Relaxed point defects in NiCuAl4 (P4/mmm)

Each is one defect in a periodic cell, named by the atoms that it adds and removes. Nearby atoms may have rearranged, and its site needn't be the most stable one. Unless it was free, the lattice is the bulk crystal's, which may come from another functional.

One interstitial He atom (Al8Cu2HeNi2), relaxed in r2SCAN with the lattice free:
13
Lattice="-4.0415 -4.0415 0 -4.0415 4.0415 0 4.0415 0 -5.7971" pbc="T T T"
Al 0.002 -1.997 -4.524
Al -1.993 -0.001 -4.524
Al 1.998 -0.001 -4.524
Al 0.002 1.994 -4.524
Cu -2.018 -2.022 -3.001
He -4.039 -0.001 -3.001
Cu -2.018 2.02 -3.001
Al -4.039 -2.047 -1.478
Al -6.085 -0.001 -1.478
Al -1.993 -0.001 -1.478
Al -4.039 2.045 -1.478
Ni -4.039 -0.001 -0.115
Ni 0.002 -0.001 -0.09
